Relaxed structures from a DFT study of these cases:
- an O vacancy with 2 N in place of 2 O beside it near the interface of amorphous Al2O3 on amorphous InGaZnO4
- an O vacancy near the interface of amorphous Al2O3 on amorphous InGaZnO4

They can include metastable forms and reference structures, such as a clean host or a free molecule. Learned potentials proposed many of the starting structures, and made any amorphous part.

A periodic cell (Al52Ga20In20N2O155Zn20, charge +4), relaxed in r2SCAN:
269
Lattice="11 0 0 0 11 0 0 0 25.6374" pbc="T T T"
O 7.601 9.443 0.229
O 0.292 9.888 0.299
Ga 8.285 3.763 0.392
In 2.601 3.904 0.536
O 5.648 7.12 0.546
Zn 3.572 0.484 0.738
Zn 7.075 0.212 0.854
Ga 5.698 5.26 1.117
O 8.982 5.348 1.095
In 3.572 7.476 1.123
In 9.429 9.061 1.091
O 5.911 3.183 1.209
In 10.976 6.121 1.202
O 1.411 7.695 1.155
O 3.851 5.342 1.351
O 9.111 2.663 1.625
O 3.348 9.759 1.633
O 3.128 2.163 1.669
Zn 0.013 2.888 1.685
O 0.413 0.97 1.773
Zn 1.476 9.607 1.909
O 0.966 4.468 2.184
O 5.812 0.267 2.421
O 8.736 10.644 2.404
Ga 5.775 2.102 2.63
O 9.648 7.537 2.558
O 6.402 5.558 2.872
Zn 8.446 5.837 2.965
Ga 10.321 0.303 3.082
O 4.31 7.666 3.12
Ga 2.836 2.017 3.469
Zn 8.84 2.891 3.53
O 0.355 9.735 3.505
In 4.257 9.861 3.544
O 1.033 6.717 3.731
O 7.156 2.1 3.856
O 4.579 2.701 3.931
Zn 4.981 4.71 3.988
Ga 1.344 4.876 3.991
Ga 10.717 7.986 4.01
O 2.898 0.36 4.2
O 9.372 4.571 4.244
In 7.324 10.925 4.167
O 1.605 3.013 4.343
Zn 2.856 7.126 4.296
In 6.02 7.318 4.357
O 10.084 1.48 4.467
O 5.998 9.377 4.534
O 3.207 5.202 4.609
O 7.934 6.915 5.005
Zn 1.566 10.198 5.049
O 2.933 8.84 5.145
O 8.76 10.063 5.431
Ga 5.704 2.461 5.536
Zn 0.128 2.958 5.643
O 6.171 4.266 5.555
O 10.662 8.185 5.811
O 0.857 4.918 5.924
In 8.297 5.004 5.947
O 6.521 0.904 5.957
O 5.065 6.84 6.209
In 9.732 0.571 6.433
In 2.79 4.111 6.439
In 8.64 8.271 6.591
O 4.136 2.422 6.651
Zn 0.299 6.558 6.72
O 0.776 10.785 6.731
O 9.719 2.655 6.999
In 3.847 8.312 6.965
Zn 2.736 0.941 7.085
O 1.509 2.529 7.148
O 9.422 6.337 7.339
O 4.107 10.414 7.347
Zn 5.702 5.395 7.387
O 1.72 7.712 7.603
In 6.29 10.867 7.7
O 7.454 4.492 7.805
O 7.021 8.871 7.814
Ga 0.736 9.301 7.846
O 8.393 0.458 8.079
O 4 4.598 8.143
In 8.066 2.585 8.468
Ga 4.355 2.699 8.597
O 10.054 9.085 8.645
O 6.048 1.931 8.656
In 0.252 3.031 8.737
Zn 8.7 5.539 8.963
O 3.256 1.171 9.132
O 4.182 8.331 9.089
O 1.883 9.765 9.328
Ga 3.819 10.23 9.26
O 5.927 6.065 9.418
O 9.476 3.824 9.589
Zn 2.104 7.697 9.577
In 6.291 8.172 9.633
O 10.864 1.195 9.663
O 5.625 10.465 9.888
In 9.297 10.903 9.895
O 1.708 3.885 9.953
Zn 1.568 0.511 10.103
Ga 4.373 5.273 10.062
O 8.246 7.055 10.169
Ga 9.88 7.926 10.171
O 0.362 6.92 10.312
O 4.446 3.414 10.406
O 8.037 1.504 10.535
Zn 6.086 1.393 10.575
O 3.019 6.434 10.699
Ga 2.811 2.958 11.213
Zn 7.032 5.747 11.262
O 9.627 9.404 11.314
In 1.153 5.334 11.461
In 9.268 2.796 11.562
O 2.141 1.34 11.719
O 5.872 8.46 11.849
O 3.397 9.425 11.758
O 5.185 5.873 11.911
Ga 4.153 7.523 11.862
O 5.163 1.36 12.248
O 0.028 3.575 12.161
O 8.053 4.444 12.161
Zn 5.025 10.432 12.192
O 2.667 4.153 12.597
O 10.083 1.001 12.752
Ga 0.905 1.242 13.046
Ga 9.892 9.196 13.118
Zn 4.221 4.905 13.311
O 0.596 8.403 13.331
Ga 2.359 9.219 13.299
O 3.219 7.435 13.434
O 0.523 5.67 13.49
O 8.389 7.955 13.459
Ga 6.605 8.532 13.574
Ga 5.859 2.127 13.724
O 7.709 2.255 13.771
Al 0.167 4.001 13.874
Al 7.806 4.098 13.865
O 6.308 10.31 13.936
O 1.581 10.801 13.975
O 5.869 3.991 14.079
O 0.83 2.434 14.428
Al 0.737 7.043 14.488
O 9.513 3.857 14.624
In 9.231 1.135 14.705
O 9.653 10.076 14.716
O 7.591 5.606 14.829
Al 8.562 7.043 14.982
O 5.732 7.675 15.002
O 3.18 9.273 15.138
O 4.123 5.685 15.232
Al 3.728 7.519 15.216
O 5.212 1.431 15.359
O 10.255 7.297 15.43
Al 5.868 5.369 15.52
Al 6.187 10.939 15.58
O 2.005 6.799 15.66
Al 1.967 10.439 15.69
O 3.01 3.39 15.879
O 0.677 4.346 16.009
Al 2.504 5.108 16.036
Al 1.398 2.581 16.122
Al 9.932 8.971 16.091
O 7.76 0.569 16.183
O 8.204 8.315 16.238
Al 9.971 3.772 16.333
O 2.096 1.006 16.469
Al 4.494 2.658 16.463
O 0.571 9.581 16.485
O 10.362 2.059 16.722
O 5.638 9.718 16.733
O 5.574 3.994 16.776
Al 6.52 8.045 16.789
O 6.451 6.278 17.027
N 8.16 3.848 17.222
O 4.049 7.651 17.242
Al 4.276 9.296 17.734
Al 7.873 1.13 17.831
O 2.623 5.248 17.85
O 2.806 10.141 17.772
O 9.372 4.43 17.891
Al 6.652 4.774 17.92
O 4.215 1.869 18.012
O 1.329 2.738 18.122
O 7.677 2.857 18.117
Al 2.618 0.965 18.245
Al 1.114 9.48 18.186
Al 2.991 6.854 18.383
Al 10.873 1.645 18.543
O 6.442 0.467 18.61
O 6.744 8.392 18.613
O 9.32 0.667 18.748
O 1.556 7.814 18.71
O 10.364 8.998 18.683
O 0.924 0.19 18.847
Al 1.42 4.386 18.798
O 0.107 5.535 19.093
Al 10.863 7.339 19.371
Al 5.097 1.409 19.532
Al 9.256 5.182 19.519
O 9.068 6.944 19.535
N 7.016 5.285 19.643
O 4.59 9.259 19.596
Al 6.387 9.959 19.561
Al 7.355 7.136 19.709
Al 9.489 10.167 19.693
O 3.316 0.855 19.996
O 3.871 6.546 19.98
O 0.39 1.973 20.395
O 2.093 4.203 20.438
O 7.938 9.898 20.441
O 6.086 2.559 20.54
Al 0.93 0.226 20.75
Al 4.78 7.853 20.752
O 2.003 9.735 20.846
O 5.57 0.105 20.852
Al 6.218 4.295 20.976
O 9.726 4.534 21.045
Al 3.724 10.41 21.037
O 0.155 7.402 21.109
O 10.387 10.413 21.134
Al 3.152 5.416 21.204
O 6.52 7.967 21.213
Al 1.338 2.949 21.504
O 4.525 4.404 21.693
Al 1.633 8.207 21.848
Al 6.665 1.422 21.902
Al 0.148 5.725 21.928
O 3.71 8.431 22.001
Al 7.598 9.357 22.105
O 1.998 6.34 22.152
O 8.274 2.206 22.354
O 7.184 4.748 22.435
O 0.989 0.528 22.525
O 2.715 2.417 22.539
Al 8.862 4.119 22.53
O 0.567 4.022 22.659
O 3.862 10.93 22.811
Al 10.588 10.245 22.926
O 6.928 10.828 22.914
Al 4.21 3.204 22.989
O 9.09 8.971 22.959
O 9.81 5.886 23.122
O 5.631 2.165 23.176
O 0.793 8.908 23.316
Al 2.456 0.828 23.363
O 4.987 6.401 23.379
Al 4.143 7.873 23.655
Al 6.524 5.737 23.768
Al 9.283 7.394 23.82
Al 5.344 10.793 23.811
Al 8.801 1.721 23.988
O 10.036 0.476 24.245
O 9.384 3.502 24.234
O 7.555 7.146 24.169
O 5.393 9.051 24.195
Al 0.171 3.916 24.369
O 4.133 3.393 24.728
O 2.827 8.007 24.761
O 2.163 0.468 25.009
Al 5.75 2.519 25.109
O 6.707 4.606 25.144
Al 1.058 8.392 25.064
O 7.54 1.894 25.222
O 1.046 5.144 25.229
O 10.293 7.643 25.243
Al 6.577 8.212 25.225
O 5.244 0.715 25.322
O 0.643 2.545 25.355
Al 0.48 0.713 25.581

A periodic cell (Al52Ga20In20N2O155Zn20), relaxed in r2SCAN:
269
Lattice="11 0 0 0 11 0 0 0 25.6374" pbc="T T T"
O 7.559 9.465 0.222
O 0.24 9.874 0.235
Ga 8.296 3.743 0.336
In 2.535 3.941 0.552
Zn 6.931 0.223 0.713
Zn 3.496 0.524 0.694
O 5.7 7.198 0.722
In 9.389 9.05 1.048
Ga 5.67 5.298 1.119
O 8.97 5.315 1.123
In 10.938 6.112 1.144
In 3.563 7.511 1.091
O 1.37 7.689 1.123
O 5.79 3.184 1.217
O 3.816 5.386 1.339
O 9.071 2.647 1.626
Zn 10.979 2.856 1.632
O 3.314 9.795 1.617
O 0.367 0.928 1.728
O 3.021 2.168 1.672
Zn 1.435 9.615 1.834
O 0.922 4.448 2.173
O 5.814 0.25 2.388
O 9.639 7.525 2.536
O 8.769 10.566 2.465
Ga 5.791 2.082 2.611
O 6.386 5.53 2.892
Zn 8.448 5.803 2.977
Ga 10.341 0.271 3.091
O 4.279 7.685 3.106
Ga 2.829 2.004 3.473
Zn 8.856 2.862 3.529
O 0.391 9.709 3.5
In 4.252 9.86 3.512
O 1.052 6.695 3.71
O 7.163 2.072 3.841
O 4.583 2.66 3.918
Zn 4.982 4.67 3.998
Ga 1.327 4.857 3.979
Ga 10.732 7.959 3.97
In 7.361 10.894 4.14
O 2.897 0.346 4.204
O 9.369 4.537 4.271
Zn 2.87 7.097 4.3
In 6.024 7.305 4.292
O 1.6 2.996 4.363
O 10.099 1.445 4.485
O 6.007 9.365 4.493
O 3.197 5.163 4.577
O 7.926 6.875 4.997
O 2.939 8.818 5.146
Zn 1.576 10.166 5.052
Ga 5.714 2.415 5.526
O 6.18 4.22 5.545
O 8.761 10.054 5.482
Zn 0.125 2.949 5.676
O 10.649 8.117 5.769
O 6.574 0.877 5.945
O 0.853 4.912 5.922
In 8.297 4.975 5.978
O 5.037 6.816 6.119
In 2.791 4.067 6.419
In 9.759 0.545 6.484
O 4.143 2.349 6.611
In 8.658 8.227 6.581
O 0.809 10.751 6.739
Zn 0.289 6.544 6.754
In 3.887 8.302 6.945
O 9.715 2.636 7.018
Zn 2.752 0.935 7.099
O 1.5 2.524 7.185
O 4.137 10.403 7.318
Zn 5.665 5.396 7.357
O 9.402 6.309 7.395
O 1.736 7.697 7.622
In 6.357 10.821 7.674
O 7.436 4.439 7.806
O 7.034 8.809 7.781
Ga 0.807 9.309 7.918
O 8.437 0.422 8.147
O 4.015 4.532 8.054
In 8.096 2.565 8.52
O 6.084 1.89 8.646
Ga 4.42 2.725 8.571
O 10.119 9.076 8.663
In 0.256 3.069 8.803
Zn 8.532 5.542 9.042
O 3.342 1.179 9.124
O 4.204 8.335 9.056
O 5.958 6.138 9.233
Ga 3.881 10.229 9.234
O 1.957 9.782 9.354
O 10.948 1.151 9.568
O 9.453 3.832 9.636
Zn 2.262 7.623 9.579
In 6.328 8.165 9.655
O 5.719 10.392 9.794
O 1.728 3.934 9.973
In 9.368 10.936 9.994
Zn 1.656 0.543 10.106
O 8.329 7.111 10.233
Ga 9.999 7.945 10.191
Ga 4.706 5.312 10.283
O 4.554 3.445 10.389
O 0.5 6.959 10.383
Zn 6.129 1.263 10.543
O 8.079 1.525 10.581
O 3.218 6.423 10.746
Ga 2.889 3.035 11.181
O 9.794 9.421 11.349
In 1.241 5.365 11.566
O 2.201 1.424 11.688
In 9.227 2.856 11.705
O 3.425 9.39 11.787
Ga 4.264 7.543 11.942
O 5.471 5.979 11.957
Zn 7.567 6.334 11.98
O 5.932 8.533 11.982
O 5.246 1.231 12.217
O 0.039 3.645 12.189
O 8.226 4.595 12.342
Zn 5.039 10.349 12.415
O 2.836 4.255 12.535
O 10.119 1.078 12.786
Ga 0.944 1.285 13.008
O 8.357 7.822 13.211
Ga 9.822 9.044 13.177
Ga 2.307 9.123 13.268
Zn 4.381 4.932 13.356
O 0.554 8.318 13.437
O 3.274 7.375 13.461
Ga 5.963 2.094 13.636
O 0.582 5.648 13.6
O 7.818 2.244 13.747
Ga 6.756 8.499 13.773
O 1.557 10.764 13.845
O 5.934 3.91 13.858
Al 0.125 3.998 13.947
Al 7.816 4.123 13.988
O 6.353 10.257 14.084
O 1.024 2.518 14.331
Al 0.656 7.003 14.645
O 9.491 9.992 14.721
In 9.318 1.136 14.824
O 9.528 3.829 14.776
O 7.529 5.653 14.942
O 3.173 9.269 15.045
O 5.767 7.636 15.188
O 5.29 1.485 15.288
O 4.164 5.74 15.285
Al 3.673 7.547 15.286
Al 1.993 10.462 15.566
Al 6.217 0.023 15.678
Al 5.882 5.74 15.701
O 2.016 6.803 15.712
O 10.257 7.252 15.672
O 3.142 3.433 15.788
Al 1.533 2.546 16.046
O 0.785 4.31 16.046
Al 2.542 5.091 16.05
Al 8.682 6.472 16.089
Al 9.879 8.98 16.188
O 7.759 0.66 16.299
O 2.315 0.998 16.262
O 8.202 8.246 16.348
O 0.562 9.676 16.328
Al 4.647 2.769 16.371
O 10.513 1.961 16.498
O 5.832 4.096 16.523
Al 10.111 3.765 16.572
O 5.565 9.781 16.74
Al 6.525 8.234 16.877
N 8.924 5.024 17.224
O 6.662 6.362 17.343
O 3.993 7.692 17.283
Al 7.246 4.371 17.498
O 2.814 10.195 17.709
O 2.6 5.212 17.828
O 4.368 1.974 17.908
Al 4.268 9.331 17.857
Al 7.79 1.25 17.988
O 1.647 2.558 18.012
Al 1.08 9.606 18.021
Al 2.722 1.058 18.113
O 7.518 2.911 18.301
Al 2.771 6.882 18.329
O 10.162 9.088 18.405
O 10.518 3.524 18.474
O 1.399 7.972 18.524
Al 10.916 1.768 18.567
O 6.774 8.58 18.65
O 6.405 0.429 18.706
O 9.333 0.803 18.728
Al 1.295 4.261 18.662
O 0.883 0.186 18.792
Al 9.641 5.035 19.035
O 0.276 5.761 18.965
Al 7.227 6.946 19.14
O 8.969 6.781 19.227
Al 10.731 7.459 19.208
Al 5.148 1.555 19.49
Al 9.469 10.276 19.597
O 4.568 9.312 19.654
Al 6.364 9.955 19.831
O 3.38 0.898 19.864
O 3.394 6.705 19.969
N 6.034 6.19 20.224
O 0.457 1.88 20.402
O 1.929 4.16 20.368
O 8.002 10.152 20.51
O 5.91 2.857 20.577
Al 0.965 0.168 20.681
Al 4.891 7.63 20.724
O 9.603 4.713 20.817
O 5.564 0.369 20.938
O 0.051 7.539 20.948
O 2.095 9.752 20.85
Al 3.78 10.476 20.931
O 10.453 10.306 21.021
Al 5.901 4.622 21.075
Al 2.87 5.472 21.105
O 6.211 8.743 21.447
Al 1.246 2.951 21.486
Al 10.926 5.822 21.698
O 4.23 4.589 21.845
Al 1.652 8.157 21.754
Al 6.554 1.664 21.882
O 3.61 8.118 22.009
O 1.68 6.252 22.129
Al 7.578 9.609 22.143
O 8.236 2.312 22.273
Al 8.843 4.167 22.359
O 7.124 4.76 22.44
O 0.951 0.442 22.505
O 2.601 2.424 22.578
O 0.254 3.913 22.566
Al 10.582 10.21 22.833
O 3.838 10.892 22.767
O 6.968 0.079 23.045
Al 4.046 3.308 23.038
O 9.697 5.938 22.999
O 9.049 9.061 22.981
O 5.542 2.362 23.199
Al 2.416 0.78 23.311
O 0.756 8.842 23.257
Al 4.137 7.877 23.647
O 5.037 6.421 23.726
Al 6.588 5.734 23.811
Al 9.254 7.445 23.751
Al 5.321 10.809 23.766
Al 8.672 1.703 23.899
O 9.969 0.503 24.178
O 9.273 3.53 24.238
O 7.58 7.153 24.245
Al 0.069 3.882 24.303
O 5.342 9.101 24.257
O 4.016 3.424 24.782
O 2.812 8.034 24.769
O 2.103 0.468 24.971
Al 1.027 8.371 24.998
Al 5.674 2.591 25.093
O 7.47 1.924 25.214
O 6.687 4.606 25.202
O 0.968 5.1 25.182
O 10.263 7.621 25.202
Al 6.531 8.206 25.225
O 5.163 0.763 25.274
O 0.552 2.532 25.328
Al 0.396 0.706 25.497

A periodic cell (Al52Ga20In20N2O155Zn20), relaxed in r2SCAN:
269
Lattice="11 0 0 0 11 0 0 0 25.6374" pbc="T T T"
Ga 8.29 3.745 0.346
O 7.58 9.435 0.257
O 0.281 9.89 0.292
In 2.571 3.908 0.512
O 5.688 7.128 0.632
Zn 6.943 0.206 0.7
Zn 3.566 0.496 0.718
Ga 5.692 5.252 1.113
O 8.978 5.317 1.098
In 3.574 7.469 1.108
O 1.392 7.689 1.145
In 9.421 9.06 1.107
O 5.877 3.173 1.199
In 10.961 6.111 1.167
O 3.838 5.342 1.33
O 3.092 2.169 1.639
O 9.073 2.644 1.619
O 3.373 9.742 1.584
Zn 10.975 2.871 1.651
O 0.399 0.96 1.77
Zn 1.502 9.607 1.871
O 0.939 4.441 2.167
O 5.804 0.244 2.326
O 8.835 10.546 2.541
Ga 5.841 2.058 2.603
O 9.681 7.493 2.552
O 6.421 5.514 2.878
Zn 8.474 5.772 2.979
O 4.359 7.659 3.096
Ga 10.413 0.268 3.155
Ga 2.879 1.988 3.441
Zn 8.881 2.81 3.545
O 0.442 9.685 3.51
In 4.349 9.842 3.474
O 1.132 6.686 3.688
O 7.197 2.003 3.847
O 4.63 2.638 3.901
Zn 5.036 4.649 4.013
Ga 1.372 4.839 3.959
Ga 10.796 7.922 3.974
O 2.943 0.302 4.102
O 1.651 2.966 4.339
O 9.366 4.503 4.257
Zn 2.949 7.078 4.313
In 6.091 7.293 4.32
In 7.483 10.885 4.257
O 6.112 9.356 4.44
O 10.117 1.424 4.545
O 3.239 5.139 4.555
O 7.977 6.861 5.038
Zn 1.67 10.136 5.027
O 3.044 8.803 5.138
Ga 5.717 2.363 5.542
Zn 0.116 2.893 5.636
O 6.207 4.164 5.555
O 8.849 10.078 5.644
O 10.712 8.064 5.761
O 0.853 4.863 5.862
O 6.598 0.848 5.997
In 8.323 4.945 5.986
O 5.071 6.772 6.113
In 2.789 4.005 6.356
O 4.114 2.282 6.567
In 9.861 0.505 6.742
Zn 0.332 6.484 6.741
In 8.749 8.21 6.672
O 0.925 10.7 6.722
O 9.699 2.63 7.044
In 3.947 8.264 6.967
Zn 2.733 0.873 7.106
O 1.484 2.503 7.154
Zn 5.66 5.347 7.369
O 9.459 6.223 7.39
O 4.171 10.356 7.353
O 1.819 7.61 7.591
In 6.385 10.8 7.748
O 7.442 4.428 7.818
O 7.026 8.769 7.795
Ga 0.866 9.217 7.859
O 3.98 4.481 8.009
O 8.429 0.392 8.33
In 8.06 2.555 8.536
Ga 4.363 2.693 8.535
O 10.152 8.878 8.451
O 6.034 1.892 8.608
In 0.248 3.056 8.762
Zn 8.56 5.508 9.036
O 3.303 1.155 9.098
O 4.213 8.284 9.09
O 10.946 1.025 9.247
O 5.926 6.087 9.241
O 1.942 9.719 9.342
Ga 3.859 10.172 9.26
Zn 2.24 7.522 9.566
O 9.486 3.824 9.668
In 6.331 8.118 9.66
O 5.665 10.413 9.859
Zn 1.609 0.524 10.026
O 1.642 3.9 10.041
Ga 9.993 7.902 10.05
O 8.32 7.063 10.207
In 9.38 0.17 10.309
Ga 4.698 5.277 10.312
O 4.508 3.413 10.38
O 0.47 6.884 10.366
Zn 6.014 1.352 10.529
O 7.934 1.713 10.6
O 3.192 6.357 10.762
Ga 2.861 3.019 11.2
O 9.774 9.35 11.208
O 2.149 1.399 11.63
In 1.148 5.296 11.636
In 9.182 2.962 11.712
O 3.393 9.382 11.751
Ga 4.222 7.514 11.918
O 5.893 8.491 11.915
O 5.448 5.931 11.987
Zn 7.564 6.348 11.995
O 10.087 0.948 12.244
O 5.183 1.256 12.233
Zn 5.016 10.353 12.292
O 0.048 3.486 12.387
O 8.24 4.644 12.446
O 2.789 4.201 12.601
Ga 0.807 1.308 12.866
Ga 9.812 9.005 13.023
O 8.309 7.86 13.164
Ga 2.261 9.14 13.229
Zn 4.384 4.874 13.369
O 3.222 7.391 13.425
O 0.525 8.29 13.382
Ga 6.008 2.032 13.637
O 0.317 5.62 13.563
O 7.881 2.196 13.689
Ga 6.684 8.505 13.707
O 1.458 10.778 13.765
O 5.934 3.843 13.94
O 6.297 10.273 14.008
Al 7.768 4.125 14.066
Al 10.983 3.973 14.175
O 0.47 2.174 14.46
O 9.54 10.07 14.506
Al 0.578 6.966 14.592
In 9.386 1.189 14.848
O 7.473 5.691 14.932
O 9.343 3.769 14.995
O 3.034 9.269 15.049
O 5.673 7.711 15.098
Al 3.615 7.54 15.229
O 5.371 1.496 15.331
O 4.143 5.72 15.259
Al 1.836 10.48 15.504
O 1.962 6.755 15.623
O 10.162 7.277 15.582
Al 6.224 10.984 15.623
Al 5.854 5.713 15.745
O 3.093 3.352 15.761
O 0.804 4.266 15.829
Al 9.811 9.02 15.937
Al 2.499 5.038 15.986
Al 1.357 2.524 16.091
Al 8.593 6.505 16.115
O 7.846 0.401 16.229
O 2.162 0.982 16.28
O 8.174 8.369 16.324
Al 4.632 2.777 16.377
O 0.434 9.696 16.37
O 10.405 1.946 16.704
O 5.75 4.143 16.696
O 5.506 9.822 16.739
Al 6.464 8.291 16.8
Al 9.52 3.575 16.875
O 6.587 6.553 17.177
O 3.932 7.703 17.223
N 8.786 5.206 17.395
O 7.909 2.821 17.589
O 2.738 10.22 17.748
Al 7.883 1.117 17.849
O 2.51 5.231 17.789
Al 4.171 9.341 17.785
O 4.333 1.916 17.889
Al 7.092 4.396 17.858
O 1.573 2.612 18.025
Al 2.63 1.073 18.119
Al 1.01 9.621 18.084
Al 2.799 6.871 18.311
Al 10.861 1.808 18.628
O 10.412 3.584 18.565
O 1.481 7.988 18.634
O 6.461 0.443 18.651
Al 1.213 4.303 18.678
O 6.663 8.481 18.66
O 10.279 9.131 18.657
O 0.87 0.249 18.847
O 9.288 0.794 18.856
Al 7.334 6.828 18.924
O 0.264 5.804 19.078
Al 9.569 5.165 19.153
Al 10.768 7.513 19.347
Al 5.122 1.455 19.449
O 9.016 6.941 19.398
N 6.736 5.201 19.482
O 4.495 9.351 19.618
Al 6.361 9.935 19.716
Al 9.453 10.272 19.715
O 3.353 0.96 19.885
O 3.728 6.638 19.908
O 2.008 4.177 20.331
O 0.44 1.949 20.457
O 6.062 2.607 20.502
O 7.937 10.031 20.515
Al 0.907 0.234 20.746
Al 4.683 7.916 20.735
O 5.534 0.207 20.879
Al 6.119 4.355 20.901
O 9.692 4.735 20.913
O 2.041 9.818 20.886
Al 3.716 10.563 20.946
Al 3.026 5.436 21.046
O 0.072 7.563 21.093
O 10.384 10.414 21.153
O 6.228 8.419 21.406
Al 1.326 3 21.482
O 4.424 4.497 21.661
Al 0.029 5.802 21.767
Al 1.62 8.228 21.823
Al 6.621 1.494 21.873
O 1.844 6.282 22.038
O 3.546 8.259 22.042
Al 7.534 9.433 22.125
O 8.265 2.258 22.295
Al 8.864 4.192 22.388
O 7.151 4.785 22.366
O 2.68 2.447 22.548
O 0.956 0.503 22.571
O 0.431 4 22.602
O 3.832 10.932 22.779
Al 10.566 10.248 22.925
Al 4.157 3.301 22.964
O 9.032 9.026 23.006
O 6.905 10.933 22.968
O 5.613 2.308 23.141
O 9.784 5.921 23.088
O 0.763 8.894 23.328
Al 2.432 0.84 23.35
O 4.985 6.365 23.558
Al 6.551 5.72 23.749
Al 4.122 7.839 23.654
Al 9.268 7.426 23.79
Al 5.303 10.769 23.77
Al 8.764 1.75 23.926
O 9.327 3.538 24.21
O 7.557 7.132 24.198
O 5.343 9.054 24.246
O 9.989 0.499 24.253
Al 0.119 3.93 24.314
O 4.088 3.432 24.717
O 2.81 7.985 24.775
O 2.146 0.498 25.009
Al 5.729 2.582 25.053
O 6.695 4.578 25.132
Al 1.039 8.382 25.05
O 5.199 0.755 25.246
O 7.511 1.907 25.185
O 1.019 5.134 25.201
O 10.264 7.644 25.245
Al 6.558 8.193 25.228
O 0.585 2.559 25.336
Al 0.445 0.721 25.554
